Relaxed structures: P4/mbm Nb3Si2(110) on Imma Zn2SnO4(010) [spinel (110)]

3 cells of Nb3Si2(110) on 2 of Zn2SnO4(010), with [001] along [10-1]; the film is strained by +4.0% and +0.0% in the plane and −1.2% along its normal. The learned potential PET-MAD placed the film on the substrate, for up to three pairs of terminations. DFT then relaxed up to 6 Å on each side of the interface, with the rest of the substrate held and the rest of the film rigid, and the same atoms of each slab alone.

The interface (54 Nb, 128 O, 36 Si, 32 Sn and 64 Zn atoms), relaxed in r2SCAN+rVV10:
314
Lattice="5.9844 8.6596 0 -5.9844 8.6596 0 0 0 51.2" pbc="T T F"
O -1.537 4.571 6.761
O 1.538 4.571 6.762
O -4.531 8.418 6.761
O -1.456 8.416 6.762
O 1.453 8.418 6.761
O 4.529 8.416 6.762
O -1.537 13.231 6.761
O 1.538 13.231 6.762
Zn -4.488 6.496 6.999
Zn -1.495 6.494 6.997
Zn 1.496 6.496 6.999
Zn -1.495 15.153 6.997
Zn 0.001 3.574 7.192
Zn -2.993 9.413 7.192
Zn 2.992 9.413 7.192
Zn 0.001 12.234 7.192
Sn 0 0.033 8.152
Sn 0 8.693 8.152
Sn -2.99 12.953 8.152
Sn 2.994 12.953 8.152
O -0.001 2.065 8.338
O -2.991 6.356 8.311
O 2.993 6.356 8.311
O 0.001 6.633 8.311
O -0.001 10.725 8.338
O -2.993 10.922 8.338
O 2.991 10.922 8.338
O 0.001 15.292 8.311
O -1.6 4.269 9.8
O 1.601 4.268 9.799
O -4.593 8.72 9.799
O -1.391 8.72 9.798
O 1.391 8.72 9.799
O 4.593 8.72 9.798
O -1.6 12.928 9.8
O 1.6 12.928 9.799
Zn -1.496 2.165 9.852
Zn 1.496 2.165 9.852
Zn 0 5.482 9.886
Zn -2.992 7.506 9.885
Zn 2.993 7.506 9.885
Zn -1.496 10.824 9.852
Zn 1.496 10.824 9.852
Zn 0 14.142 9.886
O -0.002 2.042 11.278
O -0.002 10.702 11.278
O -2.993 10.947 11.279
O 2.991 10.947 11.279
Sn 0 0 11.358
Sn -2.992 4.33 11.358
Sn 2.992 4.33 11.358
Sn 0 8.66 11.358
O -2.992 6.368 11.464
O 2.992 6.368 11.464
O 0 6.622 11.464
O 0 15.281 11.464
Zn 0 3.108 12.917
O -1.593 4.335 12.917
O 1.593 4.335 12.917
Zn -4.488 6.495 12.917
Zn -1.496 6.495 12.917
Zn 1.496 6.495 12.917
Zn 4.488 6.495 12.917
O -4.585 8.654 12.917
O -1.399 8.654 12.917
O 1.399 8.654 12.917
O 4.585 8.654 12.917
Zn -2.992 9.882 12.917
Zn 2.992 9.882 12.917
Zn 0 11.768 12.917
O -1.593 12.995 12.917
O 1.593 12.995 12.917
O -2.992 6.368 14.371
O 2.992 6.368 14.371
O 0 6.622 14.371
O 0 15.281 14.371
Sn 0 0 14.476
Sn -2.992 4.33 14.476
Sn 2.992 4.33 14.476
Sn 0 8.66 14.476
O 0 2.038 14.582
O 0 10.698 14.582
O -2.992 10.951 14.582
O 2.992 10.951 14.582
Zn -1.496 2.165 16.035
Zn 1.496 2.165 16.035
O -1.593 4.324 16.035
O 1.593 4.324 16.035
Zn 0 5.552 16.035
Zn -2.992 7.438 16.035
Zn 2.992 7.438 16.035
O -4.585 8.665 16.035
O -1.399 8.665 16.035
O 1.399 8.665 16.035
O 4.585 8.665 16.035
Zn -1.496 10.825 16.035
Zn 1.496 10.825 16.035
O -1.593 12.984 16.035
O 1.593 12.984 16.035
Zn 0 14.211 16.035
O 0 2.038 17.489
O 0 10.698 17.489
O -2.992 10.951 17.489
O 2.992 10.951 17.489
Sn 0 0 17.594
Sn -2.992 4.33 17.594
Sn 2.992 4.33 17.594
Sn 0 8.66 17.594
O -2.992 6.368 17.7
O 2.992 6.368 17.7
O 0 6.622 17.7
O 0 15.281 17.7
Zn 0 3.108 19.153
O -1.593 4.335 19.153
O 1.593 4.335 19.153
Zn -4.488 6.495 19.153
Zn -1.496 6.495 19.153
Zn 1.496 6.495 19.153
Zn 4.488 6.495 19.153
O -4.585 8.654 19.153
O -1.399 8.654 19.153
O 1.399 8.654 19.153
O 4.585 8.654 19.153
Zn -2.992 9.882 19.153
Zn 2.992 9.882 19.153
Zn 0 11.768 19.153
O -1.593 12.995 19.153
O 1.593 12.995 19.153
O -2.992 6.368 20.607
O 2.992 6.368 20.607
O 0 6.622 20.607
O 0 15.281 20.607
Sn 0 0 20.712
Sn -2.992 4.33 20.712
Sn 2.992 4.33 20.712
Sn 0 8.66 20.712
O 0 2.038 20.818
O 0 10.698 20.818
O -2.992 10.951 20.818
O 2.992 10.951 20.818
Zn -1.496 2.165 22.271
Zn 1.496 2.165 22.271
O -1.593 4.324 22.271
O 1.593 4.324 22.271
Zn 0 5.552 22.271
Zn -2.992 7.438 22.271
Zn 2.992 7.438 22.271
O -4.585 8.665 22.271
O -1.399 8.665 22.271
O 1.399 8.665 22.271
O 4.585 8.665 22.271
Zn -1.496 10.825 22.271
Zn 1.496 10.825 22.271
O -1.593 12.984 22.271
O 1.593 12.984 22.271
Zn 0 14.211 22.271
O 0 2.038 23.725
O 0 10.698 23.725
O -2.992 10.951 23.725
O 2.992 10.951 23.725
Sn 0 0 23.83
Sn -2.992 4.33 23.83
Sn 2.992 4.33 23.83
Sn 0 8.66 23.83
O -2.992 6.368 23.936
O 2.992 6.368 23.936
O 0 6.622 23.936
O 0 15.281 23.936
Zn 1.493 6.475 25.348
Zn -2.999 9.851 25.324
Zn 0 3.141 25.353
O -1.618 4.341 25.411
O 1.612 4.34 25.414
Zn -1.5 6.478 25.366
O -1.393 8.647 25.395
O 4.576 8.641 25.395
O -4.609 8.653 25.437
O 1.407 8.655 25.399
Zn 2.998 9.88 25.353
Zn -0.008 11.748 25.405
O -1.577 13.007 25.388
O 1.572 12.983 25.391
Zn -1.487 15.141 25.366
Zn 1.461 15.14 25.36
O -3.062 6.355 26.824
O 0.01 6.609 26.791
O 2.981 6.381 26.86
Sn 0.014 8.646 26.937
O -0.017 15.283 26.863
Sn 5.928 8.657 26.979
O -2.934 10.919 26.973
O 3.006 10.908 27.038
Sn -2.946 12.995 26.974
Sn 2.934 12.956 26.952
O -0.016 2.069 27.053
O 0.066 10.68 27.166
Zn -3.146 7.717 28.131
Zn 3.007 7.72 28.207
Zn 0.047 5.342 28.273
Zn -4.415 10.814 28.335
Zn -1.415 2.296 28.428
O -1.439 8.596 28.423
Zn -1.478 10.864 28.39
Zn -0.029 14.066 28.449
O 1.623 4.14 28.479
O -1.667 4.417 28.47
O 4.593 8.749 28.538
O 1.576 12.808 28.532
O -1.59 12.909 28.477
O 1.333 8.654 28.588
O -4.652 8.854 28.577
Zn 1.693 10.674 28.611
O -2.845 10.756 29.892
O 3.307 11.033 29.917
O 0.561 15.259 29.885
O 0.364 6.206 29.966
Sn -0.21 8.225 30.097
Sn 2.901 13.082 30.145
Sn 0.005 0.175 30.295
Sn 2.744 4.188 30.385
O 0.001 2.379 30.548
O 1.113 10.116 31.054
O -1.592 6.656 31.513
O 3.444 7.362 31.49
Si -2.811 9.973 31.467
Si 0.96 15.123 31.497
Si -0.848 12.895 31.631
Nb 0.131 5.589 31.908
Nb 4.269 11.078 31.883
Nb 1.986 8.575 32.096
Nb 0.968 2.576 32.532
Nb -2.911 5.555 32.619
Nb 0.951 11.335 32.55
Nb 3.065 5.696 32.674
Nb -1.226 8.284 32.657
Nb 4.838 8.383 32.715
Nb -4.126 8.511 33.353
Nb -2.014 11.384 33.509
Nb -0.063 14.25 33.61
Si -0.961 4.066 33.736
Si 0.958 7.019 33.801
Si 2.963 9.991 33.829
Si -3.979 6.303 34.992
Si -2.046 9.149 35.013
Nb 0.556 9.461 35.043
Si -4.055 10.65 34.992
Si 0.003 12.042 35.038
Nb -0.656 1.684 35.072
Nb 1.36 4.594 35.054
Nb -1.383 6.542 35.099
Nb 3.335 7.47 35.124
Nb 2.601 12.355 35.053
Si -2.061 13.517 35.073
Si -0.039 16.424 35.058
Si -1.02 4.119 36.191
Si 0.961 7.017 36.215
Si 2.945 9.909 36.221
Nb -4.025 8.463 36.638
Nb -2.033 11.332 36.646
Nb -0.011 14.227 36.669
Nb 0.961 2.688 37.383
Nb -3.028 5.574 37.38
Nb 2.956 5.574 37.383
Nb -1.033 8.46 37.38
Nb 4.951 8.461 37.383
Nb 0.962 11.347 37.38
Nb -0.037 5.574 38.121
Nb 1.958 8.46 38.121
Nb 3.952 11.347 38.121
Si -3.028 9.902 38.536
Si -1.034 12.789 38.536
Si 0.961 15.675 38.536
Si -0.03 3.418 39.729
Si -2.041 4.845 39.729
Si 1.965 6.305 39.729
Nb -2.646 7.465 39.728
Si -0.046 7.731 39.729
Si 3.96 9.191 39.729
Nb -5.408 9.454 39.73
Nb -0.651 10.352 39.728
Si 1.948 10.618 39.729
Nb -3.413 12.341 39.73
Nb 1.344 13.238 39.728
Nb -1.418 15.227 39.73
Si -3.029 9.903 40.927
Si -1.034 12.79 40.927
Si 0.961 15.676 40.927
Nb -0.039 5.574 41.304
Nb 1.956 8.461 41.304
Nb 3.951 11.347 41.304
Nb 0.955 2.689 42.071
Nb -3.023 5.571 42.073
Nb 2.95 5.576 42.071
Nb -1.029 8.458 42.073
Nb 4.945 8.462 42.071
Nb 0.966 11.344 42.073
Nb -4.028 8.462 42.844
Nb -2.033 11.348 42.844
Nb -0.038 14.235 42.844
Si -1.034 4.128 43.348
Si 0.961 7.015 43.348
Si 2.955 9.901 43.348
Nb -0.573 1.633 44.118
Nb 1.422 4.519 44.118
Nb -1.496 6.626 44.12
Nb 3.417 7.406 44.118
Nb 0.499 9.513 44.12
Nb 2.494 12.399 44.12
Si -4.04 6.292 44.496
Si -2.045 9.178 44.496
Si -4.015 10.628 44.501
Si -0.05 12.065 44.496
Si -2.02 13.515 44.501
Si -0.025 16.401 44.501

The strained slab of P4/mbm Nb3Si2(110) alone (54 Nb and 36 Si atoms), relaxed in r2SCAN+rVV10:
90
Lattice="5.9844 8.6596 0 -5.9844 8.6596 0 0 0 25.92" pbc="T T F"
Si -3.056 9.916 6.501
Si -1.06 12.805 6.501
Si 0.936 15.694 6.5
Nb -0.066 5.59 7.039
Nb 1.929 8.476 7.039
Nb 3.924 11.363 7.039
Nb 0.918 2.713 7.537
Nb -3.039 5.577 7.537
Nb 2.913 5.6 7.537
Nb -1.044 8.463 7.537
Nb 4.908 8.486 7.537
Nb 0.951 11.35 7.537
Nb -4.058 8.479 8.406
Nb -2.063 11.365 8.404
Nb -0.068 14.252 8.404
Si -1.061 4.146 8.746
Si 0.934 7.032 8.746
Si 2.929 9.918 8.746
Si -4.029 6.286 9.919
Si -2.033 9.174 9.919
Si -4.082 10.667 9.921
Si -0.039 12.06 9.918
Si -2.087 13.553 9.921
Si -0.093 16.44 9.921
Nb -0.679 1.711 9.979
Nb 1.316 4.598 9.979
Nb -1.447 6.583 9.975
Nb 3.31 7.484 9.979
Nb 0.548 9.47 9.975
Nb 2.543 12.356 9.975
Si -1.063 4.147 11.126
Si 0.931 7.034 11.126
Si 2.926 9.921 11.126
Nb -4.054 8.476 11.563
Nb -2.06 11.363 11.563
Nb -0.065 14.249 11.563
Nb 0.932 2.705 12.287
Nb -3.058 5.591 12.285
Nb 2.926 5.591 12.287
Nb -1.063 8.477 12.285
Nb 4.921 8.478 12.287
Nb 0.932 11.364 12.285
Nb -0.067 5.591 13.026
Nb 1.928 8.477 13.026
Nb 3.923 11.364 13.026
Si -3.058 9.919 13.441
Si -1.063 12.806 13.441
Si 0.932 15.692 13.441
Nb 0.547 0.812 14.635
Si -0.059 3.435 14.633
Nb 2.542 3.698 14.635
Si -2.071 4.862 14.633
Si 1.936 6.322 14.633
Nb 4.537 6.585 14.635
Nb -2.675 7.482 14.633
Si -0.076 7.748 14.633
Si 3.93 9.208 14.633
Nb -0.681 10.369 14.633
Si 1.919 10.635 14.633
Nb 1.314 13.255 14.633
Si -3.058 9.92 15.831
Si -1.063 12.807 15.831
Si 0.931 15.694 15.831
Nb -0.068 5.591 16.209
Nb 1.927 8.478 16.209
Nb 3.922 11.364 16.209
Nb 0.926 2.706 16.975
Nb -3.053 5.588 16.977
Nb 2.921 5.593 16.975
Nb -1.058 8.475 16.977
Nb 4.915 8.479 16.975
Nb 0.937 11.361 16.977
Nb -4.057 8.479 17.748
Nb -2.062 11.365 17.748
Nb -0.068 14.252 17.748
Si -1.064 4.145 18.253
Si 0.931 7.032 18.253
Si 2.926 9.918 18.253
Nb -0.602 1.65 19.023
Nb 1.392 4.537 19.023
Nb -1.526 6.643 19.024
Nb 3.387 7.423 19.023
Nb 0.469 9.53 19.024
Nb 2.464 12.416 19.024
Si -4.069 6.309 19.4
Si -2.075 9.195 19.4
Si -4.044 10.645 19.405
Si -0.08 12.082 19.4
Si -2.049 13.532 19.405
Si -0.055 16.418 19.405

The interface (54 Nb, 128 O, 36 Si, 32 Sn and 64 Zn atoms), relaxed in r2SCAN+rVV10:
314
Lattice="5.9844 8.6596 0 -5.9844 8.6596 0 0 0 51.84" pbc="T T F"
O -1.537 4.571 6.665
O 1.538 4.571 6.667
O -4.531 8.418 6.665
O -1.456 8.416 6.666
O 1.453 8.418 6.665
O 4.529 8.416 6.666
O -1.537 13.231 6.665
O 1.538 13.231 6.667
Zn -4.488 6.496 6.904
Zn -1.495 6.494 6.902
Zn 1.496 6.496 6.904
Zn -1.495 15.153 6.902
Zn 0.001 3.574 7.097
Zn -2.993 9.413 7.096
Zn 2.992 9.413 7.096
Zn 0.001 12.234 7.097
Sn 0 0.033 8.056
Sn 0 8.693 8.056
Sn -2.99 12.953 8.057
Sn 2.994 12.953 8.057
O -0.001 2.065 8.242
O -2.991 6.356 8.215
O 2.993 6.356 8.215
O 0.001 6.633 8.216
O -0.001 10.725 8.242
O -2.993 10.922 8.243
O 2.991 10.922 8.243
O 0.001 15.292 8.216
O -1.6 4.269 9.704
O 1.601 4.268 9.703
O -4.593 8.72 9.703
O -1.391 8.72 9.703
O 1.391 8.72 9.703
O 4.593 8.72 9.703
O -1.6 12.928 9.704
O 1.6 12.928 9.703
Zn -1.496 2.165 9.757
Zn 1.496 2.165 9.757
Zn 0 5.482 9.79
Zn -2.992 7.506 9.79
Zn 2.993 7.506 9.79
Zn -1.496 10.824 9.757
Zn 1.496 10.824 9.757
Zn 0 14.142 9.79
O -0.002 2.042 11.183
O -0.002 10.702 11.183
O -2.993 10.947 11.184
O 2.991 10.947 11.184
Sn 0 0 11.263
Sn -2.992 4.33 11.263
Sn 2.992 4.33 11.263
Sn 0 8.66 11.263
O -2.992 6.368 11.368
O 2.992 6.368 11.368
O 0 6.622 11.368
O 0 15.281 11.368
Zn 0 3.108 12.822
O -1.593 4.335 12.822
O 1.593 4.335 12.822
Zn -4.488 6.495 12.822
Zn -1.496 6.495 12.822
Zn 1.496 6.495 12.822
Zn 4.488 6.495 12.822
O -4.585 8.654 12.822
O -1.399 8.654 12.822
O 1.399 8.654 12.822
O 4.585 8.654 12.822
Zn -2.992 9.882 12.822
Zn 2.992 9.882 12.822
Zn 0 11.768 12.822
O -1.593 12.995 12.822
O 1.593 12.995 12.822
O -2.992 6.368 14.275
O 2.992 6.368 14.275
O 0 6.622 14.275
O 0 15.281 14.275
Sn 0 0 14.381
Sn -2.992 4.33 14.381
Sn 2.992 4.33 14.381
Sn 0 8.66 14.381
O 0 2.038 14.486
O 0 10.698 14.486
O -2.992 10.951 14.486
O 2.992 10.951 14.486
Zn -1.496 2.165 15.94
Zn 1.496 2.165 15.94
O -1.593 4.324 15.94
O 1.593 4.324 15.94
Zn 0 5.552 15.94
Zn -2.992 7.438 15.94
Zn 2.992 7.438 15.94
O -4.585 8.665 15.94
O -1.399 8.665 15.94
O 1.399 8.665 15.94
O 4.585 8.665 15.94
Zn -1.496 10.825 15.94
Zn 1.496 10.825 15.94
O -1.593 12.984 15.94
O 1.593 12.984 15.94
Zn 0 14.211 15.94
O 0 2.038 17.393
O 0 10.698 17.393
O -2.992 10.951 17.393
O 2.992 10.951 17.393
Sn 0 0 17.499
Sn -2.992 4.33 17.499
Sn 2.992 4.33 17.499
Sn 0 8.66 17.499
O -2.992 6.368 17.604
O 2.992 6.368 17.604
O 0 6.622 17.604
O 0 15.281 17.604
Zn 0 3.108 19.058
O -1.593 4.335 19.058
O 1.593 4.335 19.058
Zn -4.488 6.495 19.058
Zn -1.496 6.495 19.058
Zn 1.496 6.495 19.058
Zn 4.488 6.495 19.058
O -4.585 8.654 19.058
O -1.399 8.654 19.058
O 1.399 8.654 19.058
O 4.585 8.654 19.058
Zn -2.992 9.882 19.058
Zn 2.992 9.882 19.058
Zn 0 11.768 19.058
O -1.593 12.995 19.058
O 1.593 12.995 19.058
O -2.992 6.368 20.511
O 2.992 6.368 20.511
O 0 6.622 20.511
O 0 15.281 20.511
Sn 0 0 20.616
Sn -2.992 4.33 20.616
Sn 2.992 4.33 20.616
Sn 0 8.66 20.616
O 0 2.038 20.722
O 0 10.698 20.722
O -2.992 10.951 20.722
O 2.992 10.951 20.722
Zn -1.496 2.165 22.175
Zn 1.496 2.165 22.175
O -1.593 4.324 22.175
O 1.593 4.324 22.175
Zn 0 5.552 22.175
Zn -2.992 7.438 22.175
Zn 2.992 7.438 22.175
O -4.585 8.665 22.175
O -1.399 8.665 22.175
O 1.399 8.665 22.175
O 4.585 8.665 22.175
Zn -1.496 10.825 22.175
Zn 1.496 10.825 22.175
O -1.593 12.984 22.175
O 1.593 12.984 22.175
Zn 0 14.211 22.175
O 0 2.038 23.629
O 0 10.698 23.629
O -2.992 10.951 23.629
O 2.992 10.951 23.629
Sn 0 0 23.735
Sn -2.992 4.33 23.735
Sn 2.992 4.33 23.735
Sn 0 8.66 23.735
O -2.992 6.368 23.84
O 2.992 6.368 23.84
O 0 6.622 23.84
O 0 15.281 23.84
Zn -1.51 6.521 25.242
Zn 1.515 6.468 25.246
Zn 3.027 9.835 25.241
Zn 0.03 3.091 25.297
O -1.583 4.335 25.285
O 1.612 4.323 25.344
Zn -4.491 6.518 25.278
O -4.597 8.649 25.291
O 1.421 8.639 25.271
O 4.613 8.635 25.302
O -1.393 8.671 25.289
Zn -3.021 9.887 25.297
Zn -0.026 11.797 25.268
O -1.609 13.006 25.285
O 1.59 13.019 25.284
Zn -1.485 15.139 25.3
O 0.006 6.643 26.627
O 2.951 6.339 26.738
O -2.95 6.353 26.739
O 0.029 15.264 26.746
Sn 0.042 8.675 26.816
Sn 2.998 12.971 26.815
Sn -5.971 8.656 26.938
O 0.044 10.695 26.912
O 2.939 10.935 26.87
O 0.01 2.098 27.001
O -3.003 10.932 26.968
Sn -2.969 12.974 26.953
Zn -0.013 5.319 27.978
Zn -3.049 7.673 28.142
Zn 3.073 7.585 28.215
Zn 4.417 10.677 28.225
Zn 0.013 13.97 28.177
O -1.546 4.196 28.348
O -1.333 8.684 28.345
O 4.553 8.744 28.328
O -4.547 8.809 28.308
Zn 1.502 10.833 28.35
Zn -1.449 10.869 28.348
O -1.5 12.834 28.267
O 1.725 12.96 28.414
O 1.382 8.695 28.46
Zn -4.419 10.751 28.46
O 1.567 4.218 28.589
O 0.25 6.351 29.649
O 3.4 6.416 29.811
O 3.13 10.898 29.787
O 0.101 10.983 29.832
Sn -2.806 4.314 30.008
Sn -0.037 8.326 29.967
O -2.848 10.6 29.964
O -3.279 7.395 30.124
O -0.065 14.202 30.211
Sn 1.74 5.271 30.45
O 0.63 1.675 30.801
Si -1.426 14.814 30.999
Si -5.603 8.779 31.286
Nb -2.573 8.748 31.429
Si -2.868 11.487 31.356
Nb -0.281 12.027 31.391
Nb 1.63 14.923 31.447
Sn 2.92 9.656 31.466
Si -1.884 6.424 32.458
Si -0.063 9.354 32.47
Si 1.953 12.364 32.502
Nb 0.811 2.175 32.898
Nb 2.967 4.929 32.893
Nb 4.821 7.922 32.976
Nb -0.035 4.99 33.572
Nb 1.863 7.921 33.59
Nb -4.072 7.982 33.55
Nb -2.054 10.765 33.61
Nb 3.979 10.986 33.68
Nb -0.098 13.801 33.677
Nb -3.054 5.099 34.411
Nb -1.012 7.945 34.393
Nb 0.927 10.858 34.365
Si -0.092 0.737 34.767
Si 1.936 3.585 34.762
Si 3.847 6.489 34.777
Nb -0.443 3.181 36.019
Si -1.043 5.774 35.956
Nb 1.536 6.051 35.982
Si -3.077 7.262 35.958
Si 0.951 8.662 35.965
Nb 3.523 8.957 35.991
Nb -3.682 9.851 36.007
Si -1.071 10.13 35.972
Si 2.927 11.559 35.988
Nb -1.677 12.735 36.006
Si 0.914 13.026 35.983
Nb 0.286 15.638 36.005
Si -0.069 0.74 37.165
Si 1.926 3.626 37.165
Si 3.92 6.513 37.165
Nb -3.064 5.07 37.58
Nb -1.069 7.956 37.58
Nb 0.926 10.843 37.58
Nb -0.069 5.071 38.317
Nb -4.059 7.958 38.32
Nb 1.925 7.957 38.317
Nb -2.064 10.844 38.32
Nb 3.92 10.844 38.317
Nb -0.07 13.731 38.32
Nb 0.927 2.184 39.058
Nb 2.922 5.071 39.058
Nb 4.917 7.957 39.058
Si -2.064 6.513 39.474
Si -0.069 9.399 39.474
Si 1.925 12.286 39.474
Nb -1.659 4.066 40.634
Nb 0.335 6.952 40.634
Si -5.069 8.682 40.646
Nb -2.442 8.949 40.609
Nb 2.33 9.839 40.634
Si -3.074 11.569 40.646
Nb -0.448 11.835 40.609
Si -1.08 14.456 40.646
Nb 1.547 14.722 40.609
Si 0.914 4.364 40.678
Si 2.909 7.25 40.678
Si 4.904 10.137 40.678
Si -2.019 6.493 41.832
Si -0.024 9.38 41.832
Si 1.971 12.266 41.832
Nb 0.899 2.195 42.258
Nb 2.893 5.081 42.258
Nb 4.888 7.968 42.258
Nb -4.036 7.939 42.92
Nb -2.041 10.826 42.92
Nb -0.046 13.712 42.92
Nb -0.037 5.064 43.04
Nb 1.958 7.951 43.04
Nb 3.953 10.838 43.04
Nb -3.032 5.071 43.646
Nb -1.038 7.958 43.646
Nb 0.957 10.844 43.646
Si -0.054 0.695 44.254
Si 1.941 3.581 44.254
Si 3.936 6.468 44.254
Nb -3.505 9.709 44.998
Nb -1.51 12.596 44.998
Nb 0.485 15.482 44.998
Si -2.936 7.158 45.234
Si -0.942 10.045 45.234
Si 1.053 12.931 45.234

The strained slab of P4/mbm Nb3Si2(110) alone (54 Nb and 36 Si atoms), relaxed in r2SCAN+rVV10:
90
Lattice="5.9844 8.6596 0 -5.9844 8.6596 0 0 0 26.88" pbc="T T F"
Si -5.17 8.703 6.5
Si -3.175 11.589 6.5
Si -1.18 14.476 6.5
Nb -2.601 9.028 6.763
Nb -0.606 11.915 6.763
Nb 1.389 14.801 6.763
Si -2.083 6.507 7.462
Si -0.089 9.393 7.462
Si 1.906 12.28 7.462
Nb 0.87 2.173 8.1
Nb 2.865 5.06 8.1
Nb 4.86 7.946 8.1
Nb -0.126 5.075 8.674
Nb 1.868 7.962 8.674
Nb 3.863 10.848 8.674
Nb -4.096 7.936 8.822
Nb -2.101 10.822 8.822
Nb -0.106 13.709 8.822
Nb -2.978 4.974 9.469
Nb -0.984 7.86 9.469
Nb 1.011 10.747 9.469
Si -0.115 0.729 9.905
Si 1.879 3.616 9.905
Si 3.874 6.502 9.905
Nb -0.434 3.119 11.127
Si -1.027 5.716 11.085
Nb 1.561 6.006 11.127
Si -3.041 7.185 11.085
Si 0.967 8.602 11.085
Nb 3.556 8.892 11.127
Nb -3.674 9.809 11.13
Si -1.046 10.072 11.085
Si 2.962 11.489 11.085
Nb -1.679 12.695 11.13
Si 0.949 12.958 11.085
Nb 0.316 15.582 11.13
Si -0.054 0.686 12.287
Si 1.941 3.573 12.287
Si 3.936 6.459 12.287
Nb -3.048 5.016 12.702
Nb -1.054 7.903 12.702
Nb 0.941 10.79 12.702
Nb -0.054 5.017 13.439
Nb -4.044 7.904 13.441
Nb 1.941 7.904 13.439
Nb -2.049 10.791 13.441
Nb 3.936 10.79 13.439
Nb -0.054 13.677 13.441
Nb 0.943 2.131 14.18
Nb 2.937 5.017 14.18
Nb 4.932 7.904 14.18
Si -2.049 6.459 14.595
Si -0.054 9.346 14.595
Si 1.941 12.232 14.595
Nb -2.427 8.895 15.731
Nb -0.432 11.782 15.731
Nb 1.563 14.668 15.731
Nb -1.644 4.013 15.756
Si 0.93 4.31 15.8
Nb 0.351 6.899 15.756
Si 2.925 7.197 15.8
Si -5.054 8.629 15.768
Nb 2.346 9.786 15.756
Si 4.92 10.083 15.8
Si -3.059 11.516 15.768
Si -1.064 14.402 15.768
Si -2.003 6.44 16.954
Si -0.008 9.326 16.954
Si 1.987 12.213 16.954
Nb 0.914 2.141 17.38
Nb 2.909 5.028 17.38
Nb 4.904 7.914 17.38
Nb -4.021 7.886 18.042
Nb -2.026 10.772 18.042
Nb -0.031 13.659 18.042
Nb -0.021 5.011 18.161
Nb 1.973 7.898 18.161
Nb 3.968 10.784 18.161
Nb -3.017 5.018 18.768
Nb -1.022 7.904 18.768
Nb 0.973 10.791 18.768
Si -0.038 0.641 19.376
Si 1.956 3.528 19.376
Si 3.951 6.414 19.376
Nb -3.489 9.656 20.12
Nb -1.494 12.542 20.12
Nb 0.5 15.429 20.12
Si -2.921 7.105 20.356
Si -0.926 9.991 20.356
Si 1.069 12.878 20.356
